Relaxed structures from a DFT study of Co substituting for Si at the coincidence interface of B20 CoSi(001) with N-terminated TiN(111)

They can include metastable forms and reference structures, such as a clean host or a free molecule. Learned potentials proposed many of the starting structures, and made any amorphous part.

A periodic cell (Co73N60Si71Ti45, net moment 3.3 μB), relaxed in r2SCAN with the first 54 atoms held:
249
Lattice="8.7644 0 0 -4.3822 13.1466 0 0.7467 -0.1852 22.2947" pbc="T T T"
Ti 0.09 1.75 17.892
Ti 5.977 6.956 17.897
Ti 0.124 12.297 17.925
Ti 6.015 1.684 18.019
Ti 1.597 4.384 18.033
Ti 4.493 4.379 17.973
Ti 3.064 6.923 18.027
Ti 3.074 1.722 18.06
Ti 7.395 4.309 18.058
Ti 0.034 7.047 18.051
Ti 1.582 9.596 18.06
Ti 4.477 9.56 18.067
Ti -1.312 9.662 18.142
Ti -2.784 12.291 18.069
Ti 3.059 12.15 18.187
N 5.948 5.239 18.941
N 3.077 0.031 19.008
N 5.958 -0.015 18.958
N 1.532 2.603 18.969
N 4.574 2.638 19.04
N 7.462 2.602 19.043
N 3.011 5.203 19.038
N 0.084 5.272 19.012
N 8.906 0.105 19.114
N 4.559 7.703 19.064
N -1.406 7.953 19.092
N 0.186 10.664 19.104
N 1.567 7.877 19.211
N 3.033 10.432 19.178
N -2.846 10.471 19.238
Co 2.188 0.262 20.638
Si 5.327 7.133 20.629
Co -2.133 9.058 20.647
Co 2.132 9.245 20.639
Co 6.234 0.248 20.744
Si 5.294 2.733 20.652
Si 1.304 2.799 20.677
Si 0.887 11.247 20.675
Si -0.209 4.94 20.756
Co 2.172 4.979 20.778
Co 6.237 5.01 20.767
Si 1.281 7.085 20.806
Si -3.098 11.272 20.809
Si 8.546 0.301 20.894
Co 7.627 2.656 21.034
Co 3.392 11.308 21.538
Si 4.17 0.264 21.617
Si -0.113 9.065 21.648
Si 4.188 4.735 21.657
Co -0.956 6.961 21.7
Si 4.215 9.076 21.666
Co 3.294 2.582 21.787
Co 3.347 6.999 21.851
Co -1.056 11.274 21.852
Co 0.263 1.786 0.313
Co 4.813 1.886 0.514
Si 5.758 4.085 0.533
Si 1.217 4.109 0.637
Co 0.397 6.207 0.638
Co 0.439 10.621 0.642
Co 4.786 10.565 0.641
Si 1.308 12.837 0.617
Si -3.152 12.881 0.641
Co 4.807 6.244 0.691
Si 1.279 8.508 0.716
Si 5.691 8.45 0.668
Si 7.004 1.891 1.29
Si 2.665 1.86 1.489
Si -1.701 6.227 1.465
Si 2.642 10.698 1.485
Co 3.525 12.804 1.545
Co -0.862 3.982 1.571
Co 3.582 4.017 1.554
Si 2.67 6.252 1.561
Co -0.833 8.393 1.578
Co 3.561 8.424 1.601
Si -1.698 10.636 1.574
Co -0.836 12.805 1.564
Co 1.314 0.582 2.798
Co 5.726 0.587 2.775
Si 0.454 2.684 2.826
Si 4.87 2.686 2.816
Co 1.327 4.926 2.81
Co 5.735 4.921 2.778
Co 5.712 9.336 2.834
Co 1.338 9.351 2.841
Si 0.476 7.081 2.879
Si 4.869 7.083 2.884
Si 0.476 11.495 2.876
Si 4.842 11.49 2.871
Si 3.48 0.524 3.682
Si 7.842 0.54 3.655
Co 2.598 2.744 3.7
Co 6.976 2.767 3.707
Si -0.898 4.898 3.678
Si 3.485 4.885 3.681
Co -1.765 7.137 3.73
Co 2.609 7.14 3.737
Si -0.898 9.288 3.705
Si 3.469 9.309 3.706
Co -1.775 11.533 3.747
Co 2.607 11.544 3.732
Co 0.403 1.85 4.989
Co 4.813 1.842 4.986
Si 1.284 4.079 5.03
Si 5.669 4.067 5.046
Co 0.421 6.231 5.008
Co 4.807 6.221 4.993
Si 5.679 8.476 5.047
Co 0.41 10.631 5.013
Co 4.791 10.631 5.021
Si -3.102 12.858 5.046
Si 1.292 8.48 5.058
Si 1.282 12.852 5.066
Si 2.674 1.883 5.851
Si 7.033 1.899 5.871
Co -0.866 4.045 5.935
Co 3.533 4.01 5.891
Si -1.7 6.29 5.861
Si 2.67 6.28 5.857
Co -0.839 8.436 5.948
Co 3.521 8.442 5.916
Si -1.696 10.691 5.897
Si 2.647 10.697 5.888
Co -0.845 12.803 5.941
Co 3.507 12.802 5.933
Co 1.365 4.966 7.149
Co 1.351 9.401 7.146
Co 5.776 9.357 7.15
Co 1.364 0.583 7.164
Co 5.726 0.587 7.186
Si 0.493 2.745 7.17
Co 5.765 4.959 7.15
Si 4.864 7.119 7.18
Si 4.858 11.514 7.223
Si 4.844 2.689 7.289
Si 0.497 7.148 7.284
Si 0.453 11.497 7.41
Si 3.465 4.842 8.024
Si 3.525 0.528 8.124
Si 7.798 0.484 8.095
Co 2.635 2.721 8.1
Si -0.886 4.962 8.127
Co -1.723 7.14 8.087
Co 2.595 7.159 8.079
Si -0.789 9.346 8.133
Si 3.412 9.256 8.082
Co 6.964 2.834 8.165
Co -1.752 11.504 8.16
Co 2.464 11.581 8.418
Co 0.382 1.888 9.175
Co 4.758 6.165 9.163
Co 4.749 10.607 9.218
Co 0.573 6.203 9.346
Si 5.683 8.521 9.309
Si 1.343 4.087 9.386
Si -3.127 12.899 9.392
Si 5.714 4.206 9.451
Co 4.845 1.844 9.563
Co 0.389 10.549 9.927
Co 3.651 8.189 10.213
Co -0.972 8.343 10.172
Si 1.252 12.866 10.197
Si 7.145 1.882 10.262
Si 2.75 6.051 10.254
Si 1.308 8.209 10.306
Co -1.082 12.876 10.282
Si 2.323 1.883 10.362
Co 3.587 3.876 10.384
Co -0.726 4.132 10.427
Si 2.782 10.349 10.359
Si -2.01 10.533 10.377
Co 3.663 12.898 10.384
Co 5.913 6.981 11.107
N 1.633 2.461 11.932
N 7.377 2.607 11.861
N 4.474 2.658 11.867
N 0.096 5.173 11.947
N 3.025 5.264 11.854
N 5.949 5.263 11.999
N -1.348 7.862 11.973
N 1.542 7.859 12.049
N 4.465 7.898 11.97
N -2.737 10.484 12.002
N 0.161 10.504 12.049
N 1.584 13.017 11.973
N 8.91 -0.078 12.055
N 3.045 -0.015 12.09
N 3.008 10.518 12.07
Ti 4.514 0.959 12.893
Ti 0.152 3.464 12.925
Ti 5.928 3.604 12.944
Ti 7.45 0.819 12.979
Ti 3.037 3.494 12.996
Ti -1.313 6.107 12.966
Ti 1.526 6.083 13.033
Ti 3.074 8.718 13.008
Ti 0.062 8.78 12.981
Ti -1.288 11.425 13.007
Ti 4.534 11.39 13.038
Ti 1.583 0.819 13.102
Ti 4.495 6.145 13.06
Ti 5.952 8.761 13.091
Ti 1.551 11.356 13.146
N 0.105 1.72 14.288
N 3.067 1.741 14.287
N 5.958 1.735 14.252
N 1.566 4.333 14.256
N 7.426 4.338 14.257
N 4.481 4.371 14.266
N 0.11 6.971 14.315
N 3.013 6.985 14.305
N 5.966 7.003 14.304
N -1.338 9.628 14.349
N 4.501 9.626 14.334
N -2.799 12.221 14.346
N 3.056 12.241 14.326
N 1.57 9.594 14.358
N 0.125 12.242 14.353
Ti 3.053 -0.01 15.513
Ti 5.982 -0.009 15.509
Ti 1.577 2.608 15.491
Ti 4.508 2.599 15.49
Ti 7.413 2.615 15.454
Ti 0.109 5.211 15.521
Ti 3.026 5.232 15.49
Ti 5.955 5.256 15.48
Ti -1.335 7.873 15.525
Ti 4.467 7.871 15.545
Ti 8.868 -0.056 15.568
Ti 1.582 7.877 15.557
Ti -2.794 10.488 15.581
Ti 0.103 10.475 15.574
Ti 3.06 10.485 15.585
N 1.596 0.854 16.737
N 4.508 0.897 16.715
N 7.423 0.858 16.7
N 0.103 3.494 16.686
N 3.033 3.483 16.709
N 5.971 3.486 16.68
N -1.325 6.119 16.709
N 1.556 6.119 16.737
N 4.482 6.097 16.711
N 3.03 8.721 16.807
N 0.105 8.769 16.794
N 5.966 8.765 16.764
N -1.357 11.381 16.771
N 1.61 11.37 16.754
N 4.5 11.361 16.822

A periodic cell (Co73N60Si71Ti45, net moment 0.9 μB), relaxed in r2SCAN with the first 54 atoms held:
249
Lattice="8.7644 0 0 -4.3822 13.1466 0 0.7467 -0.1852 22.2947" pbc="T T T"
Ti 0.09 1.75 17.892
Ti 5.977 6.956 17.897
Ti 0.124 12.297 17.925
Ti 6.015 1.684 18.019
Ti 1.597 4.384 18.033
Ti 4.493 4.379 17.973
Ti 3.064 6.923 18.027
Ti 3.074 1.722 18.06
Ti 7.395 4.309 18.058
Ti 0.034 7.047 18.051
Ti 1.582 9.596 18.06
Ti 4.477 9.56 18.067
Ti -1.312 9.662 18.142
Ti -2.784 12.291 18.069
Ti 3.059 12.15 18.187
N 5.948 5.239 18.941
N 3.077 0.031 19.008
N 5.958 -0.015 18.958
N 1.532 2.603 18.969
N 4.574 2.638 19.04
N 7.462 2.602 19.043
N 3.011 5.203 19.038
N 0.084 5.272 19.012
N 8.906 0.105 19.114
N 4.559 7.703 19.064
N -1.406 7.953 19.092
N 0.186 10.664 19.104
N 1.567 7.877 19.211
N 3.033 10.432 19.178
N -2.846 10.471 19.238
Co 2.188 0.262 20.638
Si 5.327 7.133 20.629
Co -2.133 9.058 20.647
Co 2.132 9.245 20.639
Co 6.234 0.248 20.744
Si 5.294 2.733 20.652
Si 1.304 2.799 20.677
Si 0.887 11.247 20.675
Si -0.209 4.94 20.756
Co 2.172 4.979 20.778
Co 6.237 5.01 20.767
Si 1.281 7.085 20.806
Si -3.098 11.272 20.809
Si 8.546 0.301 20.894
Co 7.627 2.656 21.034
Co 3.392 11.308 21.538
Si 4.17 0.264 21.617
Si -0.113 9.065 21.648
Si 4.188 4.735 21.657
Co -0.956 6.961 21.7
Si 4.215 9.076 21.666
Co 3.294 2.582 21.787
Co 3.347 6.999 21.851
Co -1.056 11.274 21.852
Co 0.269 1.773 0.309
Co 4.821 1.871 0.513
Si 5.766 4.068 0.532
Si 1.22 4.095 0.639
Co 0.404 6.192 0.638
Co 4.795 10.55 0.641
Co 0.446 10.607 0.642
Si 1.314 12.822 0.617
Si -3.148 12.868 0.645
Co 4.814 6.227 0.693
Si 5.695 8.434 0.671
Si 1.282 8.493 0.72
Si 7.013 1.862 1.295
Si 2.673 1.835 1.486
Si -1.692 6.199 1.46
Si 2.65 10.672 1.489
Co -0.85 3.95 1.57
Co 3.594 3.99 1.554
Si 2.677 6.23 1.558
Co -0.825 8.366 1.58
Co 3.57 8.399 1.603
Si -1.691 10.611 1.573
Co -0.824 12.776 1.566
Co 3.538 12.773 1.551
Co 1.337 0.54 2.806
Co 5.742 0.543 2.782
Si 0.472 2.644 2.825
Si 4.886 2.646 2.813
Co 1.345 4.891 2.812
Co 5.751 4.886 2.778
Co 1.352 9.314 2.849
Co 5.727 9.301 2.839
Si 0.489 7.046 2.882
Si 4.881 7.048 2.885
Si 0.489 11.455 2.885
Si 4.858 11.452 2.88
Si 3.499 0.471 3.687
Si 7.864 0.488 3.662
Co 2.623 2.695 3.704
Co 6.996 2.711 3.703
Si -0.877 4.849 3.677
Si 3.501 4.84 3.679
Co -1.75 7.091 3.733
Co 2.627 7.095 3.743
Si -0.882 9.24 3.708
Si 3.482 9.262 3.714
Co 2.624 11.491 3.743
Co -1.751 11.481 3.762
Co 0.443 1.786 4.985
Co 4.832 1.777 4.986
Si 1.314 4.022 5.03
Si 5.696 4.009 5.034
Co 0.45 6.178 5.009
Co 4.824 6.161 4.99
Co 0.429 10.561 5.031
Co 4.808 10.566 5.03
Si 1.312 8.422 5.069
Si 5.695 8.419 5.053
Si -3.076 12.796 5.055
Si 1.305 12.789 5.073
Si -1.678 6.218 5.847
Si 2.702 1.815 5.863
Si 7.074 1.826 5.856
Co 3.558 3.948 5.893
Co -0.818 3.969 5.906
Si 2.689 6.22 5.864
Co 3.543 8.378 5.928
Si -1.678 10.616 5.912
Si 2.665 10.632 5.912
Co 3.541 12.733 5.936
Co -0.816 8.371 5.957
Co -0.807 12.734 5.967
Co 5.787 4.878 7.135
Co 1.398 0.501 7.175
Co 5.766 0.518 7.189
Si 0.532 2.653 7.195
Co 1.397 4.892 7.167
Si 4.883 7.039 7.177
Co 1.358 9.321 7.174
Co 5.792 9.268 7.171
Si 4.877 11.43 7.235
Si 4.877 2.611 7.253
Si 0.518 7.067 7.29
Si 0.466 11.415 7.441
Si 3.504 4.771 8.025
Co -1.742 7.045 8.05
Si 7.858 0.418 8.099
Co 2.691 2.632 8.113
Co 7.035 2.701 8.1
Si -0.836 4.843 8.056
Co 2.619 7.076 8.106
Si 3.433 9.177 8.098
Co -1.735 11.376 8.148
Si 3.525 0.441 8.181
Si -0.799 9.199 8.188
Co 2.503 11.504 8.411
Co 0.473 1.788 9.235
Co 4.819 6.094 9.178
Co 4.778 10.514 9.229
Si 1.401 3.97 9.431
Si 5.764 4.055 9.363
Co 0.525 6.112 9.351
Si 5.662 8.367 9.381
Si -3.057 12.801 9.391
Co 4.942 1.771 9.451
Co 0.396 10.416 9.904
Si 7.181 1.824 10.243
Si 1.325 12.819 10.17
Co 3.683 3.852 10.332
Co -0.704 4.026 10.324
Si 2.77 6.007 10.254
Co -1.05 8.113 10.258
Si 1.273 8.141 10.291
Co 3.651 8.129 10.257
Co -0.998 12.591 10.259
Si 6.803 5.988 10.428
Si 2.79 10.29 10.356
Si -1.999 10.394 10.381
Co 3.715 12.824 10.367
Co 2.527 1.693 10.597
N 7.353 2.641 11.822
N 4.444 2.69 11.831
N 3.013 0.067 11.947
N 3.007 5.302 11.883
N 1.541 2.588 12.031
N 0.045 5.224 11.999
N 6.015 5.444 11.98
N 1.538 7.867 12.045
N 4.47 7.941 12.007
N -2.742 10.499 11.994
N 0.149 10.549 12.02
N 1.552 13.037 11.96
N 8.886 -0.056 12.053
N -1.356 7.906 12.096
N 2.993 10.545 12.058
Ti 4.493 1.005 12.902
Ti 0.107 3.528 12.923
Ti 1.544 0.905 13.03
Ti 7.416 0.858 12.966
Ti 2.995 3.537 12.957
Ti 5.91 3.57 12.979
Ti 1.5 6.118 13.037
Ti 4.512 6.224 12.989
Ti 0.083 8.847 12.974
Ti 3.051 8.758 13.012
Ti 4.526 11.419 13.017
Ti -1.306 11.502 12.953
Ti -1.325 6.192 13.138
Ti 5.954 8.773 13.07
Ti 1.546 11.401 13.142
N 5.946 1.77 14.218
N 4.476 4.416 14.234
N 0.088 1.733 14.297
N 3.046 1.763 14.262
N 1.555 4.368 14.277
N 7.404 4.367 14.276
N 3.011 7.02 14.307
N 5.942 7.04 14.33
N -1.341 9.662 14.349
N 4.489 9.652 14.336
N -2.805 12.255 14.322
N 0.1 12.282 14.321
N 3.045 12.264 14.318
N 0.125 7.018 14.355
N 1.562 9.634 14.364
Ti 7.394 2.647 15.442
Ti 3.034 0.007 15.496
Ti 5.97 0.042 15.489
Ti 1.577 2.618 15.488
Ti 4.5 2.634 15.467
Ti 3.047 5.259 15.477
Ti 5.943 5.277 15.492
Ti -1.333 7.918 15.547
Ti 4.471 7.891 15.547
Ti 8.859 -0.045 15.554
Ti 0.099 5.222 15.554
Ti 1.568 7.901 15.551
Ti -2.804 10.5 15.58
Ti 0.095 10.509 15.563
Ti 3.049 10.51 15.588
N 1.589 0.867 16.729
N 4.498 0.911 16.706
N 7.418 0.872 16.694
N 0.1 3.504 16.692
N 3.024 3.497 16.706
N 5.962 3.498 16.679
N -1.327 6.135 16.716
N 1.558 6.131 16.74
N 4.474 6.109 16.715
N 1.604 11.395 16.747
N 3.029 8.736 16.805
N 0.107 8.791 16.799
N 5.963 8.785 16.771
N -1.362 11.4 16.762
N 4.496 11.376 16.817

A periodic cell (Co73N60Si71Ti45, net moment 7.9 μB), relaxed in r2SCAN with the first 54 atoms held:
249
Lattice="8.7644 0 0 -4.3822 13.1466 0 0.7467 -0.1852 22.2947" pbc="T T T"
Ti 0.09 1.75 17.892
Ti 5.977 6.956 17.897
Ti 0.124 12.297 17.925
Ti 6.015 1.684 18.019
Ti 1.597 4.384 18.033
Ti 4.493 4.379 17.973
Ti 3.064 6.923 18.027
Ti 3.074 1.722 18.06
Ti 7.395 4.309 18.058
Ti 0.034 7.047 18.051
Ti 1.582 9.596 18.06
Ti 4.477 9.56 18.067
Ti -1.312 9.662 18.142
Ti -2.784 12.291 18.069
Ti 3.059 12.15 18.187
N 5.948 5.239 18.941
N 3.077 0.031 19.008
N 5.958 -0.015 18.958
N 1.532 2.603 18.969
N 4.574 2.638 19.04
N 7.462 2.602 19.043
N 3.011 5.203 19.038
N 0.084 5.272 19.012
N 8.906 0.105 19.114
N 4.559 7.703 19.064
N -1.406 7.953 19.092
N 0.186 10.664 19.104
N 1.567 7.877 19.211
N 3.033 10.432 19.178
N -2.846 10.471 19.238
Co 2.188 0.262 20.638
Si 5.327 7.133 20.629
Co -2.133 9.058 20.647
Co 2.132 9.245 20.639
Co 6.234 0.248 20.744
Si 5.294 2.733 20.652
Si 1.304 2.799 20.677
Si 0.887 11.247 20.675
Si -0.209 4.94 20.756
Co 2.172 4.979 20.778
Co 6.237 5.01 20.767
Si 1.281 7.085 20.806
Si -3.098 11.272 20.809
Si 8.546 0.301 20.894
Co 7.627 2.656 21.034
Co 3.392 11.308 21.538
Si 4.17 0.264 21.617
Si -0.113 9.065 21.648
Si 4.188 4.735 21.657
Co -0.956 6.961 21.7
Si 4.215 9.076 21.666
Co 3.294 2.582 21.787
Co 3.347 6.999 21.851
Co -1.056 11.274 21.852
Co 0.255 1.779 0.314
Co 4.799 1.882 0.521
Si 5.744 4.08 0.537
Si 1.206 4.104 0.636
Co 0.393 6.205 0.64
Co 4.774 10.571 0.634
Si 1.288 12.827 0.618
Si -3.159 12.874 0.64
Co 4.794 6.242 0.691
Si 5.678 8.444 0.68
Si 1.266 8.495 0.72
Co 0.428 10.612 0.65
Si 6.992 1.88 1.295
Si 2.644 1.852 1.491
Si -1.716 6.212 1.462
Si 2.625 10.675 1.492
Co 3.514 12.775 1.54
Co -0.872 3.972 1.555
Co 3.563 4.011 1.555
Si 2.651 6.248 1.565
Co -0.853 8.384 1.583
Co 3.535 8.415 1.602
Si -1.721 10.626 1.58
Co -0.854 12.793 1.568
Co 1.29 0.563 2.801
Co 5.703 0.57 2.773
Si 0.424 2.67 2.826
Si 4.845 2.674 2.821
Co 1.301 4.916 2.812
Co 5.699 4.918 2.781
Si 0.446 7.067 2.888
Si 4.836 7.074 2.892
Co 1.31 9.334 2.855
Co 5.685 9.323 2.852
Si 0.45 11.476 2.884
Si 4.819 11.469 2.885
Si 3.452 0.508 3.684
Si 7.816 0.516 3.656
Co 2.57 2.732 3.705
Co 6.949 2.735 3.711
Si -0.931 4.876 3.668
Si 3.45 4.872 3.687
Co -1.804 7.12 3.74
Si -0.933 9.268 3.71
Si 3.439 9.287 3.718
Co 2.574 11.52 3.747
Co 2.578 7.124 3.756
Co -1.794 11.518 3.769
Co 0.379 1.829 4.985
Co 4.761 1.824 4.991
Si 5.617 4.045 5.034
Si 1.253 4.065 5.033
Co 0.377 6.212 5.018
Co 4.753 6.202 5.01
Co 0.364 10.598 5.036
Co 4.747 10.609 5.042
Si 1.25 8.457 5.073
Si 5.629 8.457 5.064
Si -3.14 12.834 5.053
Si 1.243 12.832 5.066
Si 6.994 1.863 5.85
Si 2.629 1.87 5.859
Co -0.908 4.006 5.901
Co 3.483 4.016 5.935
Si -1.759 6.264 5.855
Si 2.619 6.27 5.895
Co 3.464 8.415 5.948
Si -1.746 10.665 5.927
Si 2.602 10.674 5.919
Co 3.468 12.779 5.931
Co -0.888 8.432 5.958
Co -0.873 12.768 5.953
Co 5.684 4.929 7.146
Co 1.325 0.546 7.166
Co 5.678 0.568 7.186
Si 0.453 2.71 7.166
Co 1.308 4.956 7.17
Si 4.79 7.091 7.204
Co 5.713 9.329 7.177
Co 1.283 9.372 7.182
Si 4.812 11.49 7.245
Si 4.778 2.665 7.27
Si 0.425 7.119 7.263
Si 0.396 11.466 7.449
Si -0.961 4.869 8.031
Co -1.848 7.112 8.041
Si 3.461 0.504 8.118
Si 7.765 0.453 8.094
Co 2.58 2.727 8.11
Co 6.92 2.756 8.105
Si 3.365 9.242 8.111
Si 3.374 4.882 8.157
Co 2.493 7.171 8.189
Si -0.878 9.261 8.186
Co -1.796 11.455 8.205
Co 2.431 11.555 8.408
Co 0.351 1.854 9.175
Co 4.761 6.208 9.233
Co 4.706 10.579 9.241
Co 0.28 6.18 9.293
Si 1.288 4.12 9.398
Si 5.626 4.097 9.387
Si 5.593 8.453 9.386
Si -3.16 12.881 9.409
Co 4.828 1.803 9.489
Co 0.329 10.48 9.943
Si 7.099 1.85 10.239
Co -1.11 8.173 10.242
Si 1.208 8.18 10.16
Si 1.219 12.846 10.178
Si 2.311 1.862 10.349
Co -0.761 4.032 10.332
Co 2.507 5.974 10.333
Co 3.601 8.183 10.334
Co -1.097 12.871 10.277
Co 3.599 3.829 10.428
Si 6.782 6.024 10.384
Si -2.048 10.437 10.378
Si 2.738 10.39 10.36
Co 3.627 12.865 10.396
N 7.381 2.621 11.823
N 1.65 2.462 11.923
N 4.511 2.662 11.901
N 3.07 5.157 11.911
N 1.638 7.846 11.897
N 8.92 -0.072 12.045
N 0.087 5.171 11.979
N 6.062 5.424 11.96
N 4.511 7.943 12.003
N -2.731 10.495 12.005
N 0.182 10.515 12.012
N 1.597 13.014 11.951
N 3.055 -0.018 12.083
N -1.321 7.871 12.081
N 3.013 10.518 12.063
Ti 4.527 0.945 12.904
Ti 0.165 3.48 12.881
Ti 4.516 6.191 12.875
Ti 0.139 8.79 12.926
Ti 7.456 0.831 12.967
Ti 3.068 3.485 13.016
Ti 5.953 3.536 12.999
Ti 1.57 6.061 12.966
Ti -1.269 11.42 13.002
Ti 4.542 11.394 13.024
Ti 1.591 0.818 13.095
Ti -1.284 6.158 13.135
Ti 3.072 8.736 13.061
Ti 5.988 8.747 13.059
Ti 1.573 11.363 13.15
N 5.971 1.749 14.233
N 0.116 1.721 14.284
N 3.076 1.732 14.298
N 1.579 4.331 14.259
N 7.445 4.347 14.264
N 4.516 4.392 14.251
N 0.165 6.998 14.319
N 3.04 6.986 14.271
N 5.965 7.012 14.312
N -1.308 9.629 14.34
N 4.515 9.633 14.334
N -2.789 12.223 14.341
N 3.067 12.246 14.32
N 0.134 12.25 14.346
N 1.586 9.607 14.353
Ti 7.432 2.641 15.443
Ti 3.061 -0.013 15.514
Ti 5.994 0.025 15.494
Ti 1.591 2.604 15.49
Ti 4.522 2.599 15.495
Ti 0.129 5.208 15.53
Ti 3.062 5.253 15.462
Ti 5.96 5.264 15.48
Ti -1.303 7.91 15.543
Ti 1.581 7.876 15.537
Ti 4.496 7.862 15.536
Ti 8.875 -0.059 15.565
Ti -2.79 10.489 15.57
Ti 0.128 10.477 15.562
Ti 3.071 10.492 15.589
N 1.601 0.857 16.735
N 4.513 0.897 16.717
N 7.431 0.861 16.7
N 0.119 3.498 16.691
N 3.039 3.486 16.704
N 5.978 3.49 16.677
N -1.315 6.124 16.705
N 1.573 6.121 16.735
N 4.487 6.098 16.71
N 3.042 8.723 16.799
N 0.119 8.774 16.799
N 5.976 8.77 16.764
N -1.347 11.381 16.765
N 1.618 11.379 16.753
N 4.509 11.36 16.821
